Relaxed structures from a DFT study of Se on Si's site at the triple Shockley stacking fault (5,3) on (0001) in SiC (P63mc); 4H polytype

They can include metastable forms, forms that only their symmetry keeps from distorting, and reference structures, such as a clean host or a free molecule. Many lattices were held, and may come from another functional. Learned potentials proposed many of the starting structures, and made any amorphous part.

A periodic cell with the fault and a point defect at one site (144 C, 1 Se and 143 Si atoms), relaxed in r2SCAN:
288
Lattice="9.2277 -5.3276 0 0 10.6552 0 -1.538 -0.8879 30.1988" pbc="T T T"
Si 4.616 -2.664 0.01
Si 7.692 -2.664 0.01
Si 0.002 0 0.01
Si 3.078 0 0.01
Si 6.154 0 0.01
Si 1.54 2.664 0.01
Si 4.616 2.664 0.01
Si 7.692 2.664 0.01
Si 0.002 5.328 0.01
Si 3.078 5.328 0.01
Si 6.154 5.327 0.01
Si 1.54 7.991 0.01
C 4.613 -2.665 1.901
C 7.689 -2.665 1.901
C -0.001 -0.002 1.901
C 3.075 -0.002 1.901
C 6.151 -0.002 1.901
C 1.537 2.662 1.901
C 4.613 2.662 1.901
C 7.689 2.662 1.901
C -0.001 5.326 1.901
C 3.075 5.326 1.901
C 6.151 5.326 1.901
C 1.537 7.99 1.901
Si 6.151 -3.554 2.525
Si 1.537 -0.89 2.525
Si 4.613 -0.89 2.525
Si 7.689 -0.89 2.525
Si -0.001 1.774 2.525
Si 3.075 1.774 2.525
Si 6.151 1.774 2.525
Si 1.537 4.438 2.525
Si 4.613 4.438 2.525
Si 7.689 4.438 2.525
Si -0.001 7.102 2.525
Si 3.075 7.102 2.525
C 6.147 -3.555 4.41
C 1.534 -0.892 4.409
C 4.61 -0.892 4.41
C 7.685 -0.892 4.41
C -0.005 1.772 4.409
C 3.071 1.772 4.409
C 6.148 1.772 4.41
C 1.534 4.436 4.41
C 4.609 4.436 4.41
C 7.685 4.436 4.409
C -0.004 7.1 4.41
C 3.072 7.1 4.41
Si 7.685 -4.444 5.041
Si 3.071 -1.78 5.041
Si 6.147 -1.78 5.041
Si 1.532 0.883 5.04
Si 4.609 0.884 5.041
Si 7.685 0.884 5.041
Si -0.005 3.548 5.041
Si 3.071 3.548 5.041
Si 6.147 3.548 5.041
Si 1.533 6.211 5.041
Si 4.609 6.212 5.041
Si -0.005 8.875 5.041
C 7.681 -4.446 6.931
C 3.067 -1.782 6.933
C 6.143 -1.782 6.932
C 1.528 0.881 6.93
C 4.605 0.882 6.931
C 7.681 0.882 6.932
C -0.009 3.546 6.933
C 3.067 3.546 6.931
C 6.143 3.546 6.932
C 1.53 6.21 6.932
C 4.605 6.21 6.932
C -0.009 8.873 6.931
Si 6.143 -3.558 7.556
Si 1.528 -0.894 7.556
Si 4.605 -0.894 7.557
Si 7.681 -0.894 7.558
Si -0.009 1.769 7.556
Si 3.065 1.769 7.553
Si 6.143 1.769 7.556
Si 1.529 4.434 7.557
Si 4.605 4.434 7.556
Si 7.681 4.433 7.556
Si -0.009 7.097 7.556
Si 3.067 7.097 7.557
C 6.141 -3.559 9.441
C 1.526 -0.896 9.442
C 4.603 -0.895 9.443
C 7.679 -0.895 9.444
C -0.012 1.768 9.442
C 3.061 1.766 9.436
C 6.14 1.768 9.441
C 1.527 4.433 9.443
C 4.602 4.432 9.441
C 7.678 4.432 9.442
C -0.011 7.097 9.441
C 3.065 7.097 9.444
Si 4.604 -2.671 10.069
Si 7.678 -2.671 10.07
Si -0.012 -0.008 10.069
Si 3.063 -0.008 10.067
Si 6.141 -0.007 10.071
Si 1.526 2.656 10.067
Si 4.597 2.653 10.06
Si 7.679 2.656 10.068
Si -0.011 5.322 10.069
Si 3.066 5.32 10.071
Si 6.14 5.321 10.068
Si 1.526 7.984 10.07
C 4.588 2.648 11.938
C 4.605 -2.673 11.956
C 7.678 -2.672 11.957
C -0.013 -0.008 11.957
C 3.062 -0.01 11.955
C 6.14 -0.007 11.958
C 1.523 2.656 11.955
C 7.676 2.656 11.953
C -0.012 5.323 11.956
C 3.064 5.32 11.958
C 6.139 5.319 11.953
C 1.525 7.984 11.957
Si 7.676 -4.45 12.585
Si 3.067 -1.787 12.577
Si 6.141 -1.784 12.585
Si 1.525 0.88 12.579
Si 4.598 0.878 12.58
Si 7.677 0.883 12.585
Si -0.013 3.549 12.577
Si 3.06 3.542 12.58
Si 6.122 3.534 12.56
Si 1.527 6.21 12.585
Si 4.604 6.206 12.585
Si -0.015 8.872 12.585
C 6.105 3.524 14.42
C 7.681 -4.453 14.477
C 3.073 -1.789 14.465
C 6.145 -1.784 14.473
C 1.529 0.882 14.473
C 4.596 0.874 14.468
C 7.679 0.886 14.475
C 3.055 3.543 14.468
C -0.012 3.555 14.465
C 1.528 6.213 14.473
C 4.607 6.206 14.475
C -0.015 8.878 14.477
Si 6.146 -3.561 15.103
Si 1.54 -0.898 15.069
Si 4.61 -0.898 15.1
Si 7.679 -0.889 15.099
Si -0.007 1.782 15.069
Si 3.07 1.772 15.101
Si 6.129 1.765 15.095
Si 1.528 4.44 15.1
Si 4.593 4.425 15.095
Si 7.626 4.402 15.07
Si -0.01 7.102 15.103
Si 3.07 7.094 15.099
C 7.38 4.26 16.861
C 6.158 -3.564 16.994
C 1.693 -0.93 16.959
C 4.636 -0.907 16.988
C 7.69 -0.883 16.988
C 6.118 1.721 16.985
C 3.079 1.777 16.991
C 0.042 1.93 16.959
C 4.55 4.437 16.985
C 1.533 4.468 16.988
C -0.007 7.113 16.994
C 3.081 7.101 16.988
Si 4.618 -2.672 17.621
Si 7.677 -2.643 17.63
Se 0.046 0.025 17.632
Si 3.139 0.009 17.633
Si 6.151 -0.02 17.619
Si 7.635 2.63 17.597
Si 1.578 2.712 17.633
Si 4.614 2.663 17.611
Si -0.004 5.335 17.621
Si 3.058 5.336 17.619
Si 6.095 5.296 17.597
Si 1.55 7.969 17.63
C 4.625 -2.661 19.517
C 7.705 -2.661 19.52
C 3.102 0.006 19.523
C 6.165 0 19.516
C 1.557 2.683 19.523
C 4.623 2.669 19.511
C 7.695 2.67 19.503
C 0.009 5.335 19.517
C 3.083 5.338 19.516
C 6.16 5.328 19.503
C 1.549 8.002 19.52
C 0.052 0.029 19.686
Si 6.162 -3.554 20.137
Si 4.635 -0.887 20.148
Si 7.701 -0.88 20.145
Si 3.092 1.785 20.147
Si 6.16 1.78 20.137
Si 4.622 4.444 20.137
Si 7.683 4.435 20.147
Si 1.55 4.457 20.148
Si 0.003 7.112 20.137
Si 3.089 7.108 20.145
Si 1.591 -0.891 20.181
Si 0.025 1.822 20.181
C 6.164 -3.549 22.027
C 4.628 -0.886 22.035
C 7.701 -0.882 22.032
C 3.087 1.781 22.032
C 6.161 1.781 22.027
C 1.548 4.45 22.035
C 4.623 4.443 22.027
C 7.7 4.445 22.033
C 0.009 7.111 22.027
C 3.088 7.109 22.032
C 1.563 -0.889 22.055
C 0.013 1.797 22.055
Si 7.7 -4.432 22.66
Si 3.097 -1.776 22.672
Si 6.165 -1.773 22.658
Si 1.552 0.895 22.667
Si 4.625 0.892 22.658
Si 7.699 0.895 22.656
Si 0.011 3.569 22.672
Si 3.086 3.558 22.658
Si 6.159 3.555 22.658
Si 1.548 6.224 22.658
Si 4.625 6.218 22.656
Si 0.012 8.883 22.66
C 7.698 -4.436 24.545
C 6.162 -1.774 24.544
C 1.548 0.892 24.55
C 4.623 0.891 24.544
C 7.698 0.892 24.543
C 3.084 3.556 24.544
C 6.16 3.555 24.544
C 1.546 6.221 24.545
C 4.623 6.219 24.543
C 0.009 8.883 24.545
C 3.089 -1.774 24.553
C 0.009 3.56 24.553
Si 4.625 -2.662 25.179
Si 7.699 -2.66 25.178
Si 0.008 0.004 25.177
Si 3.086 0.003 25.179
Si 6.161 0.003 25.175
Si 1.547 2.669 25.179
Si 4.622 2.667 25.175
Si 7.697 2.667 25.176
Si 0.008 5.335 25.179
Si 3.084 5.332 25.175
Si 6.16 5.331 25.176
Si 1.547 7.995 25.178
C 4.621 -2.663 27.069
C 7.696 -2.662 27.069
C 0.006 0.002 27.068
C 3.082 0.002 27.069
C 6.158 0.001 27.067
C 1.544 2.666 27.069
C 4.619 2.666 27.067
C 7.695 2.666 27.067
C 0.005 5.331 27.069
C 3.081 5.33 27.067
C 6.157 5.329 27.067
C 1.544 7.994 27.069
Si 7.695 -4.438 27.692
Si 3.082 -1.775 27.693
Si 6.157 -1.775 27.693
Si 1.543 0.89 27.693
Si 4.619 0.89 27.692
Si 7.695 0.89 27.693
Si 0.005 3.554 27.693
Si 3.081 3.554 27.692
Si 6.157 3.553 27.692
Si 1.543 6.218 27.693
Si 4.619 6.217 27.693
Si 0.005 8.881 27.692
C 7.692 -4.44 29.577
C 3.079 -1.776 29.577
C 6.155 -1.776 29.578
C 1.54 0.888 29.577
C 4.617 0.888 29.577
C 7.692 0.888 29.577
C 0.003 3.552 29.577
C 3.079 3.552 29.577
C 6.154 3.552 29.577
C 1.541 6.216 29.577
C 4.616 6.215 29.577
C 0.002 8.88 29.577

A periodic cell with the fault and a point defect at one site (144 C, 1 Se and 143 Si atoms), relaxed in r2SCAN:
288
Lattice="9.2277 -5.3276 0 0 10.6552 0 -1.538 -0.8879 30.1988" pbc="T T T"
Si 4.614 -2.665 0.01
Si 7.69 -2.665 0.01
Si 0 -0.001 0.01
Si 3.076 -0.001 0.01
Si 6.152 -0.001 0.01
Si 1.538 2.663 0.01
Si 4.614 2.663 0.01
Si 7.69 2.663 0.01
Si 0 5.327 0.01
Si 3.076 5.327 0.01
Si 6.152 5.327 0.01
Si 1.538 7.991 0.01
C 4.614 -2.664 1.901
C 7.69 -2.664 1.9
C 0 0 1.9
C 3.076 0 1.9
C 6.152 0 1.901
C 1.538 2.664 1.9
C 4.614 2.664 1.901
C 7.69 2.664 1.901
C 0 5.327 1.901
C 3.076 5.327 1.901
C 6.152 5.327 1.9
C 1.538 7.991 1.9
Si 6.152 -3.552 2.525
Si 1.538 -0.888 2.525
Si 4.614 -0.888 2.525
Si 7.69 -0.888 2.525
Si 0 1.776 2.525
Si 3.076 1.776 2.525
Si 6.152 1.776 2.525
Si 1.538 4.44 2.525
Si 4.614 4.44 2.525
Si 7.69 4.44 2.525
Si 0 7.103 2.525
Si 3.076 7.103 2.525
C 6.152 -3.551 4.409
C 1.538 -0.888 4.409
C 4.614 -0.887 4.409
C 7.69 -0.887 4.409
C 0 1.777 4.409
C 3.076 1.776 4.409
C 6.152 1.776 4.409
C 1.538 4.44 4.409
C 4.614 4.44 4.409
C 7.69 4.44 4.409
C 0 7.104 4.409
C 3.076 7.104 4.409
Si 7.69 -4.439 5.041
Si 3.076 -1.775 5.041
Si 6.152 -1.775 5.041
Si 1.538 0.888 5.04
Si 4.614 0.888 5.041
Si 7.689 0.889 5.041
Si 0 3.552 5.041
Si 3.076 3.552 5.041
Si 6.152 3.552 5.041
Si 1.538 6.216 5.041
Si 4.614 6.216 5.041
Si 0 8.88 5.041
C 7.689 -4.438 6.931
C 3.075 -1.775 6.931
C 6.151 -1.774 6.931
C 1.537 0.889 6.931
C 4.613 0.889 6.932
C 7.689 0.89 6.931
C 0 3.554 6.931
C 3.075 3.553 6.931
C 6.151 3.553 6.932
C 1.538 6.217 6.931
C 4.614 6.217 6.932
C 0 8.881 6.931
Si 6.152 -3.55 7.556
Si 1.538 -0.886 7.556
Si 4.613 -0.887 7.557
Si 7.689 -0.886 7.556
Si 0 1.778 7.556
Si 3.075 1.777 7.556
Si 6.151 1.777 7.557
Si 1.538 4.442 7.556
Si 4.614 4.441 7.557
Si 7.689 4.441 7.556
Si 0 7.105 7.556
Si 3.076 7.105 7.557
C 6.153 -3.55 9.44
C 1.538 -0.885 9.441
C 4.614 -0.886 9.442
C 7.69 -0.884 9.441
C 0 1.779 9.44
C 3.075 1.778 9.44
C 6.151 1.778 9.442
C 1.538 4.443 9.441
C 4.614 4.442 9.442
C 7.69 4.442 9.441
C 0 7.107 9.44
C 3.076 7.106 9.442
Si 4.616 -2.662 10.068
Si 7.69 -2.66 10.068
Si 0 0.003 10.067
Si 3.076 0.003 10.069
Si 6.152 0.002 10.07
Si 1.538 2.668 10.068
Si 4.612 2.665 10.068
Si 7.69 2.666 10.067
Si 0 5.332 10.068
Si 3.076 5.33 10.07
Si 6.152 5.33 10.069
Si 1.538 7.994 10.067
C 4.619 -2.663 11.953
C 7.691 -2.657 11.952
C 0.001 0.005 11.953
C 3.076 0.002 11.955
C 6.152 0.003 11.957
C 1.538 2.67 11.952
C 4.61 2.665 11.953
C 7.69 2.667 11.954
C 0.001 5.335 11.951
C 3.077 5.331 11.956
C 6.154 5.33 11.955
C 1.539 7.995 11.954
Si 7.693 -4.43 12.579
Si 3.082 -1.777 12.574
Si 6.155 -1.773 12.584
Si 1.537 0.897 12.579
Si 4.613 0.89 12.584
Si 7.69 0.891 12.583
Si 0.001 3.56 12.581
Si 3.075 3.555 12.584
Si 6.148 3.551 12.574
Si 1.539 6.219 12.582
Si 4.616 6.217 12.584
Si 0.001 8.884 12.576
C 7.693 -4.429 14.463
C 3.087 -1.783 14.46
C 6.155 -1.774 14.473
C 1.538 0.899 14.463
C 4.612 0.888 14.472
C 7.689 0.892 14.469
C 6.144 3.545 14.46
C 0.002 3.561 14.457
C 3.075 3.554 14.473
C 1.541 6.219 14.469
C 4.618 6.216 14.472
C 0.001 8.886 14.472
Si 1.556 -0.874 15.043
Si 7.675 4.453 15.044
Si 6.156 -3.551 15.1
Si 4.618 -0.888 15.097
Si 7.696 -0.886 15.1
Si 0.002 1.786 15.119
Si 3.074 1.777 15.1
Si 6.151 1.772 15.099
Si 1.535 4.442 15.1
Si 4.612 4.44 15.097
Si 0.001 7.099 15.093
Si 3.08 7.099 15.099
C 1.69 -0.943 16.91
C 7.541 4.386 16.91
C 6.154 -3.544 16.99
C 4.625 -0.893 16.988
C 7.683 -0.88 16.989
C 3.077 1.784 16.99
C 6.139 1.76 16.989
C 0.002 1.861 16.954
C 1.548 4.448 16.989
C 4.606 4.434 16.988
C 0.001 7.09 16.974
C 3.091 7.088 16.989
Si 4.617 -2.664 17.619
Si 7.714 -2.669 17.604
Si 3.12 0.026 17.618
Si 6.156 -0.005 17.617
Si 7.687 2.63 17.624
Si 1.517 2.659 17.604
Si 4.614 2.663 17.62
Si 0.002 5.317 17.606
Si 3.075 5.322 17.617
Si 6.11 5.353 17.618
Si 1.544 7.957 17.624
Se 0.002 -0.532 17.788
C 4.617 -2.666 19.516
C 7.688 -2.661 19.51
C 3.076 -0.001 19.515
C 6.15 -0.002 19.515
C 1.542 2.666 19.51
C 4.613 2.662 19.516
C 7.679 2.657 19.52
C 0.001 5.328 19.508
C 3.08 5.325 19.515
C 6.155 5.327 19.514
C 1.551 7.985 19.52
C 0.001 0 19.655
Si 6.157 -3.548 20.139
Si 4.619 -0.892 20.141
Si 7.69 -0.887 20.134
Si 0.001 1.82 20.144
Si 3.072 1.779 20.139
Si 6.143 1.768 20.145
Si 1.539 4.441 20.134
Si 4.611 4.435 20.141
Si 0.001 7.101 20.137
Si 3.087 7.095 20.145
Si 1.578 -0.915 20.191
Si 7.653 4.413 20.191
C 6.153 -3.554 22.029
C 4.614 -0.891 22.03
C 7.691 -0.888 22.026
C 0 1.778 22.035
C 3.075 1.774 22.029
C 6.148 1.772 22.033
C 1.538 4.439 22.026
C 4.614 4.436 22.03
C 0.001 7.103 22.027
C 3.08 7.1 22.034
C 1.547 -0.893 22.057
C 7.682 4.434 22.057
Si 7.689 -4.436 22.663
Si 3.087 -1.784 22.67
Si 6.154 -1.777 22.655
Si 1.54 0.892 22.663
Si 4.612 0.885 22.658
Si 7.689 0.886 22.655
Si 6.142 3.544 22.67
Si 0 3.556 22.658
Si 3.074 3.551 22.655
Si 1.539 6.213 22.655
Si 4.617 6.212 22.658
Si 0.001 8.872 22.668
C 7.69 -4.44 24.547
C 6.153 -1.778 24.543
C 1.538 0.887 24.547
C 4.613 0.885 24.544
C 7.69 0.886 24.542
C 3.075 3.55 24.542
C 0 3.552 24.544
C 1.538 6.214 24.542
C 4.616 6.213 24.544
C 0 8.877 24.549
C 3.079 -1.78 24.551
C 6.149 3.548 24.551
Si 4.617 -2.667 25.178
Si 7.691 -2.663 25.177
Si 0 -0.001 25.178
Si 3.077 -0.002 25.178
Si 6.152 -0.002 25.175
Si 1.538 2.664 25.176
Si 4.611 2.661 25.178
Si 7.689 2.66 25.178
Si 0 5.327 25.176
Si 3.076 5.326 25.175
Si 6.152 5.326 25.178
Si 1.54 7.988 25.178
C 4.615 -2.666 27.068
C 7.69 -2.665 27.067
C 0 -0.001 27.068
C 3.076 -0.002 27.068
C 6.152 -0.002 27.066
C 1.538 2.663 27.067
C 4.613 2.662 27.068
C 7.69 2.662 27.068
C 0 5.327 27.067
C 3.076 5.326 27.066
C 6.152 5.326 27.068
C 1.538 7.989 27.068
Si 7.69 -4.441 27.692
Si 3.076 -1.778 27.693
Si 6.152 -1.777 27.693
Si 1.538 0.887 27.693
Si 4.614 0.886 27.693
Si 7.69 0.886 27.692
Si 6.152 3.55 27.692
Si 0 3.551 27.692
Si 3.076 3.55 27.693
Si 1.538 6.214 27.692
Si 4.614 6.214 27.693
Si 0 8.878 27.692
C 7.69 -4.44 29.577
C 3.076 -1.777 29.577
C 6.152 -1.777 29.577
C 1.538 0.887 29.577
C 4.614 0.887 29.577
C 7.69 0.887 29.577
C 0 3.551 29.577
C 3.076 3.551 29.577
C 6.152 3.551 29.577
C 1.538 6.214 29.577
C 4.614 6.214 29.577
C 0 8.878 29.577

A periodic cell with the fault and a point defect at one site (144 C, 1 Se and 143 Si atoms), relaxed in r2SCAN:
288
Lattice="9.2277 -5.3276 0 0 10.6552 0 -1.538 -0.8879 30.1988" pbc="T T T"
Si 4.614 -2.664 0.006
Si 7.689 -2.664 0.006
Si 0 0 0.006
Si 3.076 0 0.006
Si 6.152 0 0.006
Si 1.538 2.663 0.006
Si 4.614 2.663 0.006
Si 7.689 2.663 0.006
Si 0 5.327 0.006
Si 3.076 5.327 0.006
Si 6.151 5.327 0.006
Si 1.538 7.991 0.006
C 4.614 -2.664 1.897
C 7.69 -2.664 1.898
C 0 0 1.898
C 3.076 0 1.898
C 6.152 0 1.897
C 1.538 2.664 1.898
C 4.614 2.663 1.898
C 7.689 2.663 1.897
C 0 5.328 1.897
C 3.076 5.328 1.897
C 6.152 5.327 1.897
C 1.538 7.991 1.898
Si 6.151 -3.552 2.52
Si 1.538 -0.888 2.521
Si 4.614 -0.889 2.52
Si 7.69 -0.888 2.52
Si 0 1.776 2.521
Si 3.076 1.775 2.521
Si 6.152 1.775 2.52
Si 1.538 4.44 2.52
Si 4.614 4.44 2.52
Si 7.689 4.439 2.52
Si -0.001 7.103 2.52
Si 3.076 7.103 2.52
C 6.151 -3.553 4.406
C 1.538 -0.888 4.407
C 4.615 -0.889 4.406
C 7.69 -0.888 4.406
C 0 1.775 4.407
C 3.075 1.775 4.407
C 6.152 1.774 4.406
C 1.538 4.441 4.406
C 4.613 4.44 4.406
C 7.688 4.438 4.406
C -0.001 7.103 4.406
C 3.076 7.103 4.406
Si 7.688 -4.441 5.036
Si 3.076 -1.777 5.036
Si 6.153 -1.778 5.035
Si 1.537 0.887 5.039
Si 4.614 0.887 5.036
Si 7.689 0.887 5.038
Si 6.149 3.55 5.035
Si 0 3.552 5.036
Si 3.075 3.552 5.036
Si 1.537 6.217 5.035
Si 4.613 6.215 5.038
Si -0.002 8.878 5.036
C 7.687 -4.443 6.927
C 3.078 -1.777 6.927
C 6.156 -1.78 6.926
C 1.537 0.887 6.933
C 4.615 0.885 6.927
C 7.689 0.887 6.932
C 6.146 3.548 6.926
C 0 3.554 6.927
C 3.074 3.554 6.927
C 1.537 6.22 6.926
C 4.613 6.215 6.932
C -0.004 8.878 6.927
Si 1.537 -0.895 7.548
Si 4.62 -0.893 7.546
Si -0.006 1.778 7.548
Si 3.08 1.778 7.548
Si 1.537 4.447 7.546
Si 7.682 4.435 7.546
Si 6.152 -3.554 7.555
Si 7.69 -0.89 7.555
Si 6.15 1.774 7.555
Si 4.612 4.438 7.555
Si -0.001 7.104 7.555
Si 3.075 7.104 7.555
C 6.151 -3.554 9.445
C 1.537 -0.903 9.436
C 4.624 -0.895 9.427
C 7.69 -0.888 9.445
C -0.013 1.783 9.436
C 3.088 1.782 9.435
C 6.151 1.774 9.445
C 4.612 4.44 9.445
C 7.678 4.433 9.427
C 1.537 4.452 9.427
C -0.002 7.104 9.445
C 3.076 7.104 9.445
Si -0.006 -0.003 10.031
Si 3.08 -0.004 10.031
Si 1.537 2.669 10.031
Si 4.615 -2.666 10.068
Si 7.685 -2.662 10.069
Si 6.153 -0.001 10.068
Si 4.617 2.666 10.069
Si 7.688 2.662 10.068
Si -0.001 5.329 10.068
Si 3.076 5.329 10.068
Si 6.149 5.326 10.068
Si 1.537 7.986 10.069
C -0.139 -0.081 11.933
C 3.215 -0.081 11.933
C 1.538 2.824 11.933
C 4.623 -2.672 11.959
C 7.694 -2.666 11.967
C 6.163 -0.004 11.959
C 4.61 2.661 11.967
C 7.681 2.656 11.959
C -0.002 5.339 11.959
C 3.078 5.339 11.959
C 6.141 5.324 11.959
C 1.538 7.995 11.967
Se 1.538 0.888 12.093
Si 7.646 -4.431 12.62
Si 3.091 -1.818 12.62
Si 6.15 -1.775 12.597
Si 4.658 0.896 12.621
Si 7.69 0.888 12.592
Si -0.029 3.586 12.621
Si 3.105 3.585 12.621
Si 6.154 3.553 12.597
Si 1.538 6.213 12.597
Si 4.614 6.215 12.592
Si -0.014 8.837 12.621
C 7.688 -4.437 14.49
C 3.075 -1.779 14.49
C 6.15 -1.775 14.483
C 4.617 0.891 14.49
C 7.69 0.888 14.482
C -0.003 3.552 14.49
C 3.08 3.552 14.49
C 6.154 3.553 14.483
C 1.538 6.213 14.483
C 4.614 6.216 14.482
C 0.002 8.876 14.49
C 1.539 0.888 14.561
Si 6.151 -3.549 15.117
Si 1.539 -0.871 15.112
Si 4.612 -0.886 15.112
Si 7.687 -0.889 15.117
Si 0.015 1.767 15.113
Si 3.062 1.768 15.113
Si 6.153 1.779 15.117
Si 1.539 4.437 15.112
Si 4.617 4.439 15.117
Si 7.693 4.441 15.112
Si 0.003 7.101 15.117
Si 3.074 7.101 15.117
C 6.15 -3.55 17.001
C 1.539 -0.897 17.007
C 4.613 -0.887 16.998
C 7.688 -0.887 17.001
C -0.007 1.781 17.007
C 3.085 1.781 17.007
C 6.155 1.778 17.001
C 1.539 4.438 16.998
C 4.617 4.441 17.001
C 7.692 4.441 16.998
C 0.001 7.101 17.001
C 3.076 7.101 17.001
Si 4.613 -2.663 17.631
Si 7.689 -2.663 17.634
Si 0.004 0.002 17.63
Si 3.074 0.002 17.63
Si 6.151 0.002 17.631
Si 1.539 2.66 17.63
Si 4.616 2.665 17.634
Si 7.693 2.665 17.631
Si 0 5.326 17.631
Si 3.077 5.326 17.631
Si 6.154 5.329 17.631
Si 1.539 7.99 17.634
C 4.613 -2.663 19.522
C 7.687 -2.662 19.525
C 0.001 0 19.523
C 3.077 0 19.523
C 6.152 0.001 19.523
C 1.539 2.664 19.523
C 4.618 2.666 19.526
C 7.692 2.664 19.522
C 0 5.327 19.523
C 3.077 5.327 19.523
C 6.154 5.329 19.523
C 1.539 7.988 19.525
Si 6.152 -3.551 20.147
Si 1.539 -0.889 20.145
Si 4.613 -0.887 20.146
Si 7.689 -0.888 20.147
Si 0 1.776 20.145
Si 3.077 1.777 20.145
Si 6.154 1.777 20.147
Si 1.539 4.439 20.146
Si 4.616 4.44 20.147
Si 7.691 4.44 20.146
Si 0.001 7.102 20.147
Si 3.076 7.102 20.147
C 6.151 -3.552 22.034
C 1.538 -0.889 22.032
C 4.614 -0.888 22.033
C 7.689 -0.888 22.033
C 0 1.776 22.032
C 3.076 1.776 22.032
C 6.152 1.775 22.033
C 1.538 4.44 22.033
C 4.614 4.44 22.033
C 7.69 4.439 22.033
C -0.001 7.103 22.033
C 3.076 7.103 22.034
Si 7.69 -4.44 22.658
Si 3.076 -1.776 22.658
Si 6.152 -1.776 22.658
Si 1.538 0.888 22.657
Si 4.614 0.888 22.658
Si 7.69 0.888 22.659
Si 0 3.551 22.657
Si 3.076 3.551 22.657
Si 6.152 3.552 22.658
Si 1.538 6.215 22.658
Si 4.614 6.215 22.659
Si 0 8.879 22.658
C 7.69 -4.44 24.544
C 3.076 -1.776 24.544
C 6.152 -1.776 24.544
C 1.538 0.888 24.543
C 4.614 0.888 24.544
C 7.69 0.888 24.545
C 0 3.551 24.544
C 3.076 3.551 24.544
C 6.152 3.551 24.544
C 1.538 6.215 24.544
C 4.614 6.215 24.545
C 0 8.879 24.544
Si 4.614 -2.664 25.174
Si 7.69 -2.664 25.174
Si 0 0 25.174
Si 3.076 0 25.174
Si 6.152 0 25.174
Si 1.538 2.663 25.173
Si 4.614 2.663 25.174
Si 7.69 2.664 25.174
Si 0 5.327 25.174
Si 3.076 5.327 25.174
Si 6.152 5.327 25.174
Si 1.538 7.991 25.174
C 4.613 -2.664 27.066
C 7.689 -2.664 27.066
C 0 0 27.066
C 3.075 0 27.066
C 6.151 0 27.066
C 1.538 2.663 27.065
C 4.613 2.663 27.066
C 7.689 2.664 27.066
C 0 5.327 27.066
C 3.075 5.327 27.066
C 6.151 5.327 27.066
C 1.538 7.991 27.066
Si 7.689 -4.44 27.689
Si 3.075 -1.776 27.689
Si 6.151 -1.776 27.689
Si 1.538 0.888 27.689
Si 4.613 0.888 27.689
Si 7.689 0.888 27.689
Si 0 3.551 27.689
Si 3.075 3.551 27.689
Si 6.151 3.551 27.689
Si 1.537 6.215 27.689
Si 4.613 6.215 27.689
Si 0 8.879 27.689
C 7.689 -4.44 29.575
C 3.076 -1.776 29.575
C 6.152 -1.776 29.575
C 1.538 0.888 29.575
C 4.614 0.888 29.574
C 7.69 0.888 29.574
C 0 3.551 29.574
C 3.076 3.551 29.574
C 6.152 3.552 29.575
C 1.538 6.215 29.575
C 4.614 6.215 29.574
C 0 8.879 29.575
